Relaxed point defects in GeNaLiMgSe4 (I-4)

Each is one defect in a periodic cell, named by the atoms that it adds and removes. Nearby atoms may have rearranged, and its site needn't be the most stable one. Unless it was free, the lattice is the bulk crystal's, which may come from another functional.

Na in place of one Se atom (Ge6Li6Mg6Na7Se23, charge +1), relaxed in r2SCAN+rVV10:
48
Lattice="9.8015 -3.2672 -4.6624 3.2672 9.8015 -4.6624 9.8015 3.2672 4.6624" pbc="T T T"
Mg 9.959 6.413 -7.04
Se 17.327 8.389 -6.282
Se 11.166 1.929 -6.11
Mg 16.853 5.902 -6.136
Se 8.43 4.628 -6.008
Se 14.726 4.564 -5.959
Se 11.33 8.293 -5.911
Na 6.518 6.625 -5.092
Ge 9.794 3.228 -4.72
Ge 9.779 9.623 -4.686
Ge 10.019 -2.936 -4.631
Ge 16.294 9.737 -4.611
Na 13.017 6.429 -4.199
Se 17.624 4.768 -3.75
Se 21.535 8.481 -3.679
Se 8.437 1.697 -3.54
Se 4.824 4.685 -3.522
Se 14.809 1.742 -3.375
Se 8.38 8.203 -3.449
Se 11.098 4.552 -3.305
Se 14.968 8.365 -3.26
Na 11.162 -0.989 -2.704
Li 3.199 6.571 -2.68
Mg 6.636 3.152 -2.486
Mg 12.966 3.166 -2.299
Li 9.724 6.403 -2.275
Li 16.352 6.456 -2.256
Mg 13.098 9.848 -2.231
Se 18.247 1.45 -1.548
Se 14.458 11.829 -1.452
Se 5.222 1.225 -1.405
Se 11.699 7.866 -1.356
Se 14.446 5.035 -1.333
Li 9.05 0.912 -1.157
Se 7.894 4.977 -1.163
Se 11.544 1.424 -1.06
Na 3.609 3.549 -0.885
Na 16.372 3.121 -0.153
Ge 6.348 6.38 -0.067
Ge 13.155 6.543 -0.057
Na 9.974 9.909 -0.102
Na 9.84 3.411 0.764
Se 7.892 1.286 1.229
Se 14.591 1.257 1.186
Se 11.854 5.298 1.432
Li 13.151 3.159 2.123
Mg 9.733 6.656 2.121
Li 6.517 3.215 2.357

Na in place of one Ge atom (Ge5Li6Mg6Na7Se24, charge -3), relaxed in r2SCAN+rVV10:
48
Lattice="9.8015 -3.2672 -4.6624 3.2672 9.8015 -4.6624 9.8015 3.2672 4.6624" pbc="T T T"
Se 11.514 4.911 -7.77
Mg 9.71 6.288 -6.912
Mg 16.421 6.699 -6.896
Li 12.906 3.141 -6.844
Se 15.097 4.511 -6.337
Se 11.047 8.451 -6.124
Se 17.897 8.605 -6.008
Se 11.053 1.748 -5.777
Na 13.077 6.462 -5.685
Se 8.163 4.66 -5.65
Ge 9.772 9.77 -4.67
Na 12.915 -0.127 -4.585
Ge 9.757 3.288 -4.574
Na 6.347 6.782 -4.552
Se 17.75 4.942 -3.737
Se 14.945 8.154 -3.741
Se 14.775 2.005 -3.611
Se 11.287 4.787 -3.544
Se 4.701 4.704 -3.355
Se 8.409 8.398 -3.343
Se 8.476 1.898 -3.165
Se 11.286 -1.791 -3.121
Mg 19.398 3.411 -2.461
Mg 13.253 9.597 -2.472
Mg 6.551 3.298 -2.268
Mg 13.045 3.368 -2.316
Li 9.798 6.45 -2.313
Li 16.3 6.503 -2.324
Li 9.975 0.029 -2.203
Se 17.99 1.63 -1.607
Se 14.49 11.488 -1.577
Se 11.788 7.801 -1.325
Se 5.101 1.438 -1.215
Se 11.661 1.606 -1.077
Se 8.054 4.999 -1.066
Se 14.589 5.007 -1.08
Na 10.097 10.004 -0.373
Ge 6.568 6.581 -0.119
Ge 13.096 0.021 -0.034
Na 19.483 0.017 -0.048
Ge 13.157 6.498 0.073
Na 16.555 3.065 0.309
Na 9.834 3.264 0.934
Se 7.907 1.204 1.406
Se 14.504 1.286 1.364
Se 11.753 5.303 1.507
Li 6.524 3.477 2.037
Li 13.044 3.148 2.334

Na in place of one Ge atom (Ge5Li6Mg6Na7Se24, charge -2, atomic moments summing to 0.6 μB), relaxed in r2SCAN+rVV10:
48
Lattice="9.8015 -3.2672 -4.6624 3.2672 9.8015 -4.6624 9.8015 3.2672 4.6624" pbc="T T T"
Se 11.536 4.881 -7.835
Li 12.937 3.114 -6.857
Mg 9.725 6.292 -6.947
Mg 16.45 6.655 -6.837
Se 15.076 4.505 -6.344
Se 11.049 8.434 -6.13
Se 17.882 8.639 -6.018
Se 11.051 1.769 -5.801
Se 8.197 4.658 -5.685
Na 13.059 6.433 -5.596
Ge 9.78 9.764 -4.671
Na 12.932 -0.098 -4.624
Ge 9.769 3.293 -4.571
Na 6.414 6.734 -4.511
Se 17.721 4.965 -3.749
Se 14.918 8.15 -3.739
Se 14.801 1.999 -3.585
Se 11.301 4.789 -3.547
Se 4.706 4.694 -3.351
Se 8.436 8.404 -3.322
Se 8.481 1.907 -3.171
Se 11.326 -1.785 -3.088
Mg 19.376 3.445 -2.478
Mg 13.21 9.579 -2.482
Mg 6.563 3.302 -2.261
Mg 13.045 3.359 -2.317
Li 9.812 6.444 -2.313
Li 16.283 6.498 -2.302
Li 9.92 0.025 -2.209
Se 14.558 11.454 -1.584
Se 18.002 1.653 -1.544
Se 11.782 7.795 -1.317
Se 5.116 1.432 -1.216
Se 11.632 1.585 -1.094
Se 8.053 5.018 -1.069
Se 14.575 4.994 -1.063
Na 10.053 9.969 -0.426
Na 19.534 0.033 -0.056
Ge 6.557 6.585 -0.121
Ge 13.056 0.008 -0.045
Ge 13.154 6.496 0.077
Na 16.501 3.094 0.37
Na 9.826 3.279 0.84
Se 7.915 1.225 1.39
Se 14.415 1.261 1.417
Se 11.719 5.315 1.502
Li 6.56 3.476 2.041
Li 13.053 3.258 2.325

Li in place of one Mg atom (Ge6Li7Mg5Na6Se24, charge -1), relaxed in r2SCAN+rVV10:
48
Lattice="9.8015 -3.2672 -4.6624 3.2672 9.8015 -4.6624 9.8015 3.2672 4.6624" pbc="T T T"
Mg 9.847 6.496 -6.962
Se 8.447 4.597 -5.969
Se 17.663 8.456 -6.03
Se 11.258 1.831 -5.892
Se 14.874 4.694 -5.863
Se 11.194 8.414 -5.914
Na 6.382 6.513 -5.191
Ge 9.844 3.246 -4.654
Na 13.122 -0.03 -4.578
Ge 16.34 3.297 -4.648
Ge 9.739 9.784 -4.639
Ge 16.319 9.794 -4.628
Na 13.061 6.676 -4.364
Se 4.716 4.737 -3.476
Se 17.843 4.751 -3.545
Se 8.265 8.3 -3.515
Se 21.469 8.399 -3.464
Se 11.186 -1.876 -3.391
Se 11.2 4.677 -3.384
Se 8.446 1.878 -3.342
Se 14.945 1.925 -3.323
Se 15.024 8.457 -3.236
Mg 6.538 3.306 -2.368
Li 3.266 6.544 -2.361
Li 16.384 6.478 -2.401
Li 13.059 9.769 -2.366
Li 9.824 -0.005 -2.299
Mg 13.044 3.29 -2.265
Li 9.722 6.484 -2.292
Mg 6.5 9.753 -2.34
Se 11.745 7.832 -1.457
Se 14.321 11.779 -1.482
Se 5.139 1.407 -1.323
Se 18.157 1.498 -1.279
Se 11.63 1.442 -1.181
Se 14.533 5.094 -1.226
Se 7.94 5.052 -1.133
Na 9.961 9.88 -0.43
Ge 13.094 6.561 -0.051
Na 16.342 3.268 0.198
Na 9.792 3.126 0.459
Se 14.492 1.361 1.32
Se 11.741 5.183 1.304
Se 7.789 1.26 1.46
Li 6.526 3.296 2.291
Li 13.068 3.263 2.347
Mg 9.82 6.576 2.279
Ge 9.783 3.311 4.595

Li in place of one Ge atom (Ge5Li7Mg6Na6Se24, charge -3), relaxed in r2SCAN+rVV10:
48
Lattice="9.8015 -3.2672 -4.6624 3.2672 9.8015 -4.6624 9.8015 3.2672 4.6624" pbc="T T T"
Se 11.618 5.039 -7.922
Li 12.929 3.204 -6.978
Mg 9.76 6.335 -7.033
Mg 16.375 6.676 -7.016
Se 15.108 4.508 -6.263
Se 11.048 8.485 -6.157
Se 17.819 8.564 -6.011
Se 11.111 1.804 -5.829
Se 8.227 4.673 -5.783
Na 13.079 6.493 -5.731
Na 6.402 6.736 -4.663
Ge 9.774 9.77 -4.672
Ge 9.774 3.315 -4.629
Na 12.946 -0.09 -4.533
Se 14.878 8.191 -3.711
Se 11.285 4.811 -3.57
Se 17.77 4.865 -3.617
Se 14.836 1.983 -3.499
Se 4.739 4.706 -3.372
Se 8.403 8.375 -3.368
Se 11.222 -1.865 -3.28
Se 8.464 1.917 -3.254
Mg 13.226 9.655 -2.393
Li 9.957 0.001 -2.32
Mg 19.422 3.336 -2.328
Mg 13.016 3.364 -2.329
Li 9.804 6.452 -2.286
Li 16.27 6.509 -2.35
Mg 6.566 3.292 -2.246
Se 18.127 1.49 -1.405
Se 14.418 11.562 -1.442
Se 11.768 7.825 -1.283
Se 5.1 1.442 -1.208
Se 11.609 1.582 -1.122
Se 14.552 5.021 -1.105
Se 8.068 4.986 -1.03
Na 10.035 9.987 -0.286
Ge 6.584 6.561 -0.062
Ge 13.037 0.015 -0.046
Ge 13.149 6.506 0.086
Na 16.505 3.075 0.253
Na 9.819 3.251 1.009
Se 14.444 1.297 1.344
Se 7.875 1.207 1.43
Se 11.766 5.285 1.518
Li 6.567 3.453 2.199
Li 13.012 3.152 2.404
Li 9.755 3.249 4.638

Li in place of one Ge atom (Ge5Li7Mg6Na6Se24, charge -2, atomic moments summing to 0.6 μB), relaxed in r2SCAN+rVV10:
48
Lattice="9.8015 -3.2672 -4.6624 3.2672 9.8015 -4.6624 9.8015 3.2672 4.6624" pbc="T T T"
Mg 9.799 6.373 -7.192
Mg 16.414 6.686 -6.978
Se 15.122 4.518 -6.289
Se 11.067 8.469 -6.193
Se 17.824 8.608 -5.966
Se 11.122 1.83 -5.873
Se 8.318 4.705 -5.879
Na 13.086 6.473 -5.67
Li 9.775 -3.112 -4.678
Ge 9.799 3.333 -4.657
Ge 9.798 9.747 -4.684
Na 12.96 -0.054 -4.572
Na 6.508 6.657 -4.56
Se 14.845 8.196 -3.704
Se 11.315 4.818 -3.601
Se 17.732 4.868 -3.602
Se 14.829 1.978 -3.509
Se 4.749 4.663 -3.367
Se 21.464 8.214 -3.427
Se 11.263 -1.843 -3.258
Se 8.47 1.935 -3.301
Se 8.45 8.388 -3.324
Li 9.941 0.031 -2.35
Mg 13.164 9.602 -2.378
Mg 13.014 3.358 -2.331
Mg 19.389 3.359 -2.31
Li 3.203 6.434 -2.337
Li 9.821 6.421 -2.292
Li 16.263 6.524 -2.32
Mg 6.588 3.281 -2.229
Se 18.082 1.502 -1.363
Se 11.755 7.778 -1.26
Se 14.416 11.481 -1.311
Se 5.124 1.428 -1.202
Se 11.576 1.594 -1.11
Se 14.545 5.001 -1.089
Se 8.066 4.998 -1.027
Na 9.943 9.87 -0.376
Ge 6.568 6.564 -0.064
Ge 12.99 0.023 -0.034
Ge 13.142 6.467 0.109
Na 16.424 3.114 0.305
Na 9.824 3.259 0.917
Se 7.893 1.212 1.41
Se 14.32 1.305 1.439
Se 11.728 5.28 1.552
Li 6.559 3.454 2.171
Li 12.972 3.257 2.513

Mg in place of one Li atom (Ge6Li5Mg7Na6Se24, charge +1), relaxed in r2SCAN+rVV10:
48
Lattice="9.8015 -3.2672 -4.6624 3.2672 9.8015 -4.6624 9.8015 3.2672 4.6624" pbc="T T T"
Se 11.717 5.225 -8.057
Mg 9.832 6.595 -7.017
Mg 16.28 6.557 -6.985
Se 11.205 1.972 -6.084
Se 8.406 4.698 -5.99
Se 14.859 4.7 -5.914
Se 17.688 8.377 -5.883
Se 11.315 8.31 -5.742
Ge 16.258 3.245 -4.685
Ge 9.804 3.281 -4.745
Na 6.579 6.503 -4.597
Ge 9.834 9.795 -4.597
Ge 16.35 9.797 -4.592
Na 19.557 6.559 -4.473
Na 13.134 6.416 -4.2
Se 8.364 1.746 -3.599
Se 11.267 -1.729 -3.549
Se 14.859 1.799 -3.431
Se 4.742 4.601 -3.381
Se 17.644 4.619 -3.355
Se 11.075 4.587 -3.286
Se 8.398 8.428 -3.341
Se 14.988 8.458 -3.235
Li 3.33 6.568 -2.498
Mg 12.984 3.177 -2.369
Mg 9.785 -0.014 -2.309
Li 16.259 -0.039 -2.324
Mg 6.627 3.195 -2.33
Li 16.335 6.519 -2.288
Li 9.775 6.569 -2.29
Mg 13.053 9.835 -2.25
Se 18.253 1.354 -1.452
Se 5.243 1.294 -1.353
Se 14.337 5.168 -1.43
Se 7.917 5.145 -1.277
Se 11.631 7.972 -1.196
Se 14.522 11.661 -1.213
Se 11.569 1.423 -1.111
Na 16.273 3.243 -0.504
Na 3.347 3.297 -0.502
Ge 13.073 6.546 0
Na 9.772 3.42 0.264
Se 14.555 1.477 1.167
Se 7.94 1.426 1.303
Se 11.775 5.166 1.389
Li 13.116 3.199 2.336
Mg 9.823 6.576 2.273
Ge 9.817 3.312 4.599

Mg in place of one Ge atom (Ge5Li6Mg7Na6Se24, charge -2), relaxed in r2SCAN+rVV10:
48
Lattice="9.8015 -3.2672 -4.6624 3.2672 9.8015 -4.6624 9.8015 3.2672 4.6624" pbc="T T T"
Se 11.597 5.022 -7.902
Mg 9.746 6.365 -6.972
Mg 16.399 6.646 -6.988
Li 12.949 3.178 -6.94
Se 15.09 4.52 -6.256
Se 11.069 8.475 -6.125
Se 17.815 8.552 -6.011
Se 11.098 1.806 -5.843
Se 8.23 4.669 -5.78
Na 13.081 6.484 -5.566
Ge 9.78 9.78 -4.669
Na 12.94 -0.073 -4.588
Ge 9.77 3.308 -4.621
Na 6.413 6.721 -4.613
Se 14.891 8.215 -3.682
Se 11.287 4.799 -3.567
Se 17.749 4.848 -3.597
Se 14.837 1.97 -3.512
Se 4.725 4.701 -3.364
Se 8.424 8.377 -3.362
Se 11.228 -1.848 -3.239
Se 8.464 1.908 -3.249
Mg 19.45 3.339 -2.376
Mg 13.195 9.649 -2.4
Li 9.928 0.028 -2.272
Mg 6.564 3.288 -2.251
Mg 13.03 3.364 -2.337
Li 9.816 6.452 -2.295
Li 16.272 6.516 -2.34
Se 14.455 11.568 -1.472
Se 18.098 1.499 -1.432
Se 11.753 7.839 -1.272
Se 5.101 1.435 -1.209
Se 11.629 1.572 -1.135
Se 8.061 5 -1.055
Se 14.548 5.037 -1.116
Na 9.972 9.938 -0.258
Ge 6.576 6.556 -0.067
Ge 13.053 0.019 -0.041
Ge 13.144 6.511 0.077
Na 16.475 3.125 0.248
Na 9.85 3.235 0.823
Se 14.464 1.306 1.333
Se 7.89 1.233 1.414
Se 11.761 5.265 1.496
Li 6.538 3.416 2.148
Li 13.063 3.179 2.349
Mg 9.748 3.252 4.633

Mg in place of one Ge atom (Ge5Li6Mg7Na6Se24, charge -1, atomic moments summing to 0.6 μB), relaxed in r2SCAN+rVV10:
48
Lattice="9.8015 -3.2672 -4.6624 3.2672 9.8015 -4.6624 9.8015 3.2672 4.6624" pbc="T T T"
Se 11.612 4.955 -8.001
Mg 9.765 6.362 -7.037
Mg 16.431 6.656 -6.953
Li 12.991 3.167 -6.933
Se 15.091 4.54 -6.273
Se 11.068 8.465 -6.166
Se 17.831 8.602 -6.001
Se 11.101 1.817 -5.849
Se 8.266 4.68 -5.811
Na 13.069 6.469 -5.506
Ge 9.801 9.763 -4.668
Na 12.968 -0.046 -4.572
Ge 9.783 3.32 -4.623
Na 6.474 6.668 -4.511
Se 14.877 8.189 -3.697
Se 11.298 4.807 -3.573
Se 17.725 4.869 -3.611
Se 14.836 1.987 -3.513
Se 8.466 1.92 -3.261
Se 4.711 4.675 -3.346
Se 8.46 8.39 -3.323
Se 11.254 -1.839 -3.223
Mg 19.405 3.375 -2.366
Mg 13.183 9.61 -2.414
Li 9.917 0.042 -2.299
Mg 13.031 3.369 -2.333
Li 9.823 6.435 -2.281
Li 16.26 6.504 -2.305
Mg 6.57 3.291 -2.245
Se 18.072 1.496 -1.402
Se 14.513 11.513 -1.438
Se 11.762 7.807 -1.282
Se 5.124 1.433 -1.194
Se 11.609 1.569 -1.148
Se 8.052 5.014 -1.058
Se 14.545 5.004 -1.067
Na 9.942 9.88 -0.367
Ge 13.004 0.004 -0.058
Ge 6.562 6.57 -0.077
Mg 19.585 0.048 -0.029
Ge 13.132 6.492 0.092
Na 16.431 3.132 0.337
Na 9.866 3.238 0.692
Se 7.922 1.241 1.392
Se 14.337 1.281 1.426
Se 11.701 5.28 1.503
Li 6.552 3.425 2.083
Li 13.045 3.309 2.374

Ge in place of one Na atom (Ge7Li6Mg6Na5Se24, charge +1), loosely relaxed in r2SCAN+rVV10:
48
Lattice="9.8015 -3.2672 -4.6624 3.2672 9.8015 -4.6624 9.8015 3.2672 4.6624" pbc="T T T"
Ge 13.135 6.547 -9.222
Se 11.832 5.254 -7.679
Mg 9.677 6.644 -7.091
Se 11.149 1.865 -6.053
Se 8.364 4.676 -6.105
Se 15.06 4.579 -6.02
Se 11.172 8.463 -6.039
Se 17.853 8.363 -5.739
Ge 12.933 6.372 -5.416
Ge 9.816 3.349 -4.811
Na 6.547 6.538 -4.696
Na 19.591 6.491 -4.051
Se 11.379 4.835 -3.718
Se 14.755 8.361 -3.604
Se 14.914 1.756 -3.488
Se 8.44 8.385 -3.46
Se 8.542 2.022 -3.358
Se 4.724 4.631 -3.421
Se 11.325 -1.899 -3.304
Se 17.591 4.575 -3.193
Li 9.834 0.005 -2.467
Mg 13.121 3.283 -2.464
Li 9.912 6.592 -2.39
Li 16.156 6.579 -2.413
Li 16.338 -0.009 -2.271
Mg 19.518 3.178 -2.279
Mg 6.611 3.334 -2.288
Li 3.353 6.397 -2.339
Mg 12.975 9.721 -2.328
Mg 6.708 9.792 -2.231
Se 5.204 1.374 -1.413
Se 11.691 1.397 -1.448
Se 14.379 5.158 -1.276
Se 8.07 5.155 -1.248
Se 14.374 11.611 -1.227
Se 11.55 8.013 -1.066
Se 18.142 1.397 -1.022
Na 3.255 3.22 -0.232
Ge 13.01 0.006 -0.063
Ge 6.538 0.055 -0.005
Na 9.89 3.179 0.002
Ge 6.584 6.447 0.033
Ge 13.008 6.531 0.049
Na 16.249 3.449 0.192
Se 7.941 1.433 1.262
Se 14.291 1.456 1.281
Se 11.661 5.116 1.386
Li 12.985 3.251 2.471

Ge in place of one Li atom (Ge7Li5Mg6Na6Se24, charge +3), loosely relaxed in r2SCAN+rVV10:
48
Lattice="9.8015 -3.2672 -4.6624 3.2672 9.8015 -4.6624 9.8015 3.2672 4.6624" pbc="T T T"
Se 11.624 5.319 -7.944
Mg 9.665 6.613 -7.004
Se 11.248 2.01 -6.215
Se 14.856 4.688 -5.986
Se 8.348 4.632 -5.89
Se 17.664 8.322 -5.868
Se 11.506 8.468 -5.784
Ge 9.943 3.299 -4.81
Ge 16.297 9.64 -4.535
Na 6.597 6.446 -4.388
Na 19.582 6.531 -4.425
Na 13.231 6.361 -4.168
Se 11.16 -1.559 -3.55
Se 8.536 1.615 -3.61
Se 14.835 1.738 -3.533
Se 8.541 8.414 -3.463
Se 4.747 4.521 -3.374
Se 17.619 4.6 -3.396
Se 11.117 4.573 -3.279
Se 14.944 8.442 -3.097
Li 3.371 6.603 -2.686
Mg 13.007 3.116 -2.435
Ge 9.831 0.012 -2.337
Li 16.188 -0.008 -2.284
Mg 6.683 3.194 -2.346
Li 16.307 6.449 -2.294
Li 9.839 6.591 -2.259
Mg 6.565 9.727 -2.341
Mg 13.069 9.911 -2.12
Se 5.33 1.252 -1.461
Se 18.187 1.403 -1.478
Se 14.326 5.093 -1.422
Se 7.916 5.189 -1.377
Se 11.659 7.979 -1.169
Se 11.43 1.316 -1.088
Se 14.514 11.732 -0.94
Na 3.438 3.365 -0.753
Na 16.219 3.209 -0.456
Ge 6.44 6.5 -0.069
Ge 19.448 0.112 -0.02
Ge 13.071 6.493 -0.006
Ge 6.653 0.128 0.076
Na 9.661 3.542 0.257
Se 14.399 1.482 1.117
Se 7.964 1.519 1.386
Se 11.756 5.127 1.391
Mg 9.819 6.594 2.225
Li 13.046 3.189 2.431

Ge in place of one Li atom (Ge7Li5Mg6Na6Se24, charge +2, atomic moments summing to 0.7 μB), relaxed in r2SCAN+rVV10:
48
Lattice="9.8015 -3.2672 -4.6624 3.2672 9.8015 -4.6624 9.8015 3.2672 4.6624" pbc="T T T"
Se 11.701 5.299 -7.974
Mg 9.77 6.651 -7.017
Mg 16.301 6.533 -6.941
Se 11.214 2.004 -6.178
Se 8.379 4.712 -5.986
Se 14.841 4.679 -5.945
Se 17.702 8.342 -5.828
Se 11.358 8.307 -5.66
Ge 9.857 3.32 -4.817
Ge 9.855 9.86 -4.561
Ge 16.343 9.732 -4.546
Na 6.605 6.464 -4.426
Na 19.576 6.558 -4.339
Na 13.194 6.366 -4.16
Se 8.406 1.735 -3.683
Se 11.283 -1.669 -3.585
Se 14.849 1.747 -3.488
Se 4.734 4.537 -3.376
Se 17.613 4.593 -3.358
Se 11.084 4.574 -3.294
Se 8.44 8.45 -3.345
Se 14.965 8.461 -3.168
Li 3.353 6.577 -2.625
Mg 12.994 3.141 -2.435
Ge 9.801 -0.026 -2.331
Li 16.233 -0.031 -2.277
Mg 6.654 3.187 -2.336
Li 16.318 6.502 -2.294
Li 9.812 6.587 -2.296
Mg 13.04 9.862 -2.195
Se 18.246 1.37 -1.451
Se 14.314 5.14 -1.456
Se 5.294 1.259 -1.415
Se 7.909 5.175 -1.345
Se 11.62 7.985 -1.157
Se 11.538 1.381 -1.092
Se 14.528 11.649 -1.081
Na 3.414 3.347 -0.686
Na 16.247 3.233 -0.547
Ge 19.569 0.058 -0.048
Ge 6.441 6.498 -0.047
Ge 13.057 6.511 -0.014
Na 9.718 3.474 0.214
Se 14.491 1.516 1.136
Se 7.953 1.484 1.335
Se 11.759 5.13 1.376
Mg 9.823 6.577 2.236
Li 13.071 3.185 2.403

Ge in place of one Mg atom (Ge7Li6Mg5Na6Se24, charge +2), loosely relaxed in r2SCAN+rVV10:
48
Lattice="9.8015 -3.2672 -4.6624 3.2672 9.8015 -4.6624 9.8015 3.2672 4.6624" pbc="T T T"
Se 11.686 5.24 -7.84
Mg 9.615 6.604 -7.041
Se 11.101 1.986 -6.081
Se 15.003 4.648 -5.981
Se 11.162 8.373 -6.027
Se 8.254 4.761 -5.885
Se 17.686 8.306 -5.614
Na 12.918 6.362 -4.949
Na 13.067 0.253 -4.829
Ge 9.71 3.309 -4.706
Ge 22.799 9.743 -4.656
Ge 9.885 9.722 -4.641
Na 19.59 6.541 -4.104
Na 6.661 6.441 -4.037
Se 11.335 -1.92 -3.672
Se 8.401 1.782 -3.478
Se 14.703 8.522 -3.496
Se 11.149 4.667 -3.404
Se 14.966 1.858 -3.341
Se 17.691 4.578 -3.277
Se 4.645 4.552 -3.167
Se 8.567 8.462 -3.199
Li 9.813 -0.146 -2.507
Mg 13.077 3.314 -2.408
Li 3.298 6.553 -2.367
Li 16.326 6.595 -2.416
Li 16.212 -0.167 -2.294
Mg 6.615 3.164 -2.312
Mg 19.603 3.202 -2.269
Li 9.888 6.543 -2.262
Mg 6.581 9.846 -2.329
Ge 13.09 9.797 -2.296
Se 11.679 1.329 -1.552
Se 18.206 1.218 -1.411
Se 14.431 5.265 -1.401
Se 7.933 5.153 -1.339
Se 11.75 8.19 -1.126
Se 14.426 11.376 -1.108
Se 5.222 1.477 -1.014
Na 9.916 3.29 -0.406
Na 16.34 3.262 -0.399
Ge 13.015 0.162 -0.049
Ge 6.551 6.5 0.011
Ge 13.146 6.551 0.045
Se 11.608 5.147 1.128
Se 8.22 1.33 1.205
Se 14.376 1.59 1.204
Li 13.081 3.424 2.442
